Relaxed structures: P63/mmc Ru(10-10) on P4/mmm NbRu(101)

6 cells of Ru(10-10) on 5 of NbRu(101), with [1-210] along [1-1-1]; the film is strained by +1.7% and −1.5% in the plane and +0.0% along its normal. The learned potential PET-MAD placed the film on the substrate, for up to three pairs of terminations. DFT then relaxed up to 6 Å on each side of the interface, with the rest of the substrate held and the rest of the film rigid, and the same atoms of each slab alone.

The interface (Nb30Ru90), relaxed in r2SCAN+rVV10:
120
Lattice="3.0387 4.559 0 -9.1159 9.118 0 0 0 38.4" pbc="T T F"
Nb -3.038 3.106 7.572
Nb 0.001 3.106 7.572
Nb -6.076 7.665 7.572
Nb -3.038 7.665 7.572
Nb -6.076 12.224 7.572
Ru -4.551 5.391 7.804
Ru -1.513 5.391 7.804
Ru 1.526 5.391 7.804
Ru -7.59 9.95 7.804
Ru -4.551 9.95 7.804
Ru -1.52 3.11 9.788
Ru 1.518 3.11 9.788
Ru -7.598 7.669 9.788
Ru -4.559 7.669 9.788
Ru -1.52 7.669 9.788
Nb 0.002 0.823 9.875
Nb -3.036 5.382 9.875
Nb 0.002 5.382 9.875
Nb -6.075 9.941 9.875
Nb -3.036 9.941 9.875
Nb -3.039 3.042 12.12
Nb 0 3.042 12.12
Ru -4.558 5.322 12.12
Ru -1.519 5.322 12.12
Ru 1.519 5.322 12.12
Nb -6.077 7.601 12.12
Nb -3.039 7.601 12.12
Ru -7.597 9.881 12.12
Ru -4.558 9.881 12.12
Nb -6.077 12.16 12.12
Nb 0.013 0.219 14.284
Nb -3.022 4.797 14.292
Nb 0.027 4.787 14.285
Nb -6.081 9.325 14.282
Nb -3.034 9.314 14.289
Ru -1.496 2.467 14.511
Ru 1.527 2.483 14.493
Ru -4.545 7.01 14.505
Ru -1.511 7.054 14.506
Ru -4.564 11.581 14.511
Nb 0.045 2.458 16.641
Ru -1.487 4.751 16.588
Nb -6.063 6.961 16.599
Nb 0.024 7.057 16.604
Ru -4.556 9.259 16.597
Nb -6.085 11.565 16.638
Ru -4.539 4.722 16.689
Ru 1.562 4.737 16.668
Nb -3.023 7.012 16.688
Ru -7.6 9.275 16.659
Ru -4.627 11.477 18.648
Ru -1.401 2.577 18.657
Ru -4.565 7.029 18.744
Ru -1.478 7.002 18.745
Nb 0.061 4.899 18.864
Nb -6.093 9.148 18.859
Ru 1.542 2.459 19.001
Nb -2.966 4.652 19.07
Nb -3.073 9.382 19.081
Nb 0.024 0.182 19.185
Ru -0.254 3.509 20.884
Ru 1.347 5.828 20.923
Ru -7.33 8.222 20.922
Ru -5.722 10.539 20.877
Ru -3.802 5.926 20.992
Ru -2.176 8.135 20.995
Ru 0.86 1.351 21.625
Ru 2.275 3.579 21.624
Ru -1.233 5.834 21.555
Ru -4.748 8.222 21.552
Ru -2.716 3.586 21.683
Ru -3.262 10.47 21.684
Ru 0.536 4.723 23.22
Ru -4.507 4.751 23.22
Ru -2.99 7.03 23.215
Ru -6.516 9.331 23.221
Ru -0.964 2.448 23.256
Ru -5.015 11.608 23.255
Ru 0.048 0.188 23.948
Ru -1.982 4.739 23.936
Ru -5.516 7.049 23.946
Ru -0.462 7.009 23.944
Ru -3.995 9.32 23.936
Ru 1.568 2.467 23.987
Ru -0.213 3.609 25.542
Ru -3.746 5.889 25.542
Ru 1.311 5.883 25.528
Ru -7.289 8.176 25.527
Ru -2.23 8.171 25.543
Ru -5.764 10.451 25.54
Ru 0.81 1.331 26.297
Ru -2.736 3.611 26.297
Ru 2.329 3.611 26.297
Ru -1.216 5.891 26.297
Ru -4.761 8.17 26.297
Ru -3.242 10.45 26.297
Ru -0.964 2.47 27.881
Ru -4.509 4.749 27.881
Ru 0.555 4.749 27.881
Ru -2.99 7.029 27.881
Ru -6.535 9.308 27.881
Ru -5.015 11.588 27.881
Ru 0.051 0.189 28.648
Ru 1.57 2.469 28.648
Ru -1.975 4.748 28.648
Ru -5.52 7.028 28.648
Ru -0.456 7.028 28.648
Ru -4 9.307 28.648
Ru -0.203 3.609 30.175
Ru -3.748 5.889 30.175
Ru 1.317 5.889 30.175
Ru -7.293 8.168 30.175
Ru -2.228 8.168 30.175
Ru -5.774 10.448 30.175
Ru 0.809 1.333 30.839
Ru -2.737 3.613 30.839
Ru 2.328 3.612 30.839
Ru -1.217 5.892 30.839
Ru -4.762 8.171 30.839
Ru -3.243 10.451 30.839

The strained slab of P63/mmc Ru(10-10) alone (Ru60), relaxed in r2SCAN+rVV10:
60
Lattice="3.0387 4.559 0 -9.1159 9.118 0 0 0 23.04" pbc="T T F"
Ru -0.168 3.628 6.568
Ru -3.713 5.908 6.568
Ru 1.351 5.908 6.568
Ru -7.258 8.187 6.568
Ru -2.194 8.187 6.568
Ru -5.739 10.467 6.568
Ru 0.845 1.348 7.254
Ru -2.7 3.627 7.254
Ru 2.365 3.627 7.254
Ru -1.18 5.907 7.254
Ru -4.726 8.187 7.254
Ru -3.206 10.466 7.254
Ru -0.927 2.488 8.792
Ru -4.472 4.767 8.792
Ru 0.592 4.767 8.792
Ru -2.953 7.047 8.792
Ru -6.498 9.326 8.792
Ru -4.979 11.606 8.792
Ru 0.085 0.209 9.555
Ru 1.605 2.488 9.555
Ru -1.94 4.768 9.555
Ru -5.486 7.047 9.555
Ru -0.421 7.047 9.555
Ru -3.966 9.327 9.555
Ru -0.168 3.628 11.142
Ru -3.713 5.907 11.142
Ru 1.352 5.907 11.142
Ru -7.258 8.187 11.142
Ru -2.193 8.187 11.142
Ru -5.739 10.466 11.142
Ru 0.845 1.349 11.895
Ru -2.7 3.628 11.895
Ru 2.365 3.628 11.895
Ru -1.18 5.908 11.895
Ru -4.726 8.187 11.895
Ru -3.206 10.467 11.895
Ru -0.928 2.487 13.48
Ru -4.473 4.766 13.48
Ru 0.591 4.766 13.48
Ru -2.954 7.046 13.48
Ru -6.499 9.325 13.48
Ru -4.98 11.605 13.48
Ru 0.087 0.206 14.246
Ru 1.606 2.486 14.246
Ru -1.939 4.766 14.246
Ru -5.484 7.045 14.246
Ru -0.42 7.045 14.246
Ru -3.965 9.325 14.246
Ru -0.167 3.626 15.774
Ru -3.712 5.906 15.774
Ru 1.353 5.906 15.774
Ru -7.257 8.185 15.774
Ru -2.193 8.185 15.774
Ru -5.738 10.465 15.774
Ru 0.844 1.35 16.437
Ru -2.701 3.63 16.437
Ru 2.364 3.63 16.437
Ru -1.181 5.909 16.437
Ru -4.726 8.189 16.437
Ru -3.207 10.468 16.437
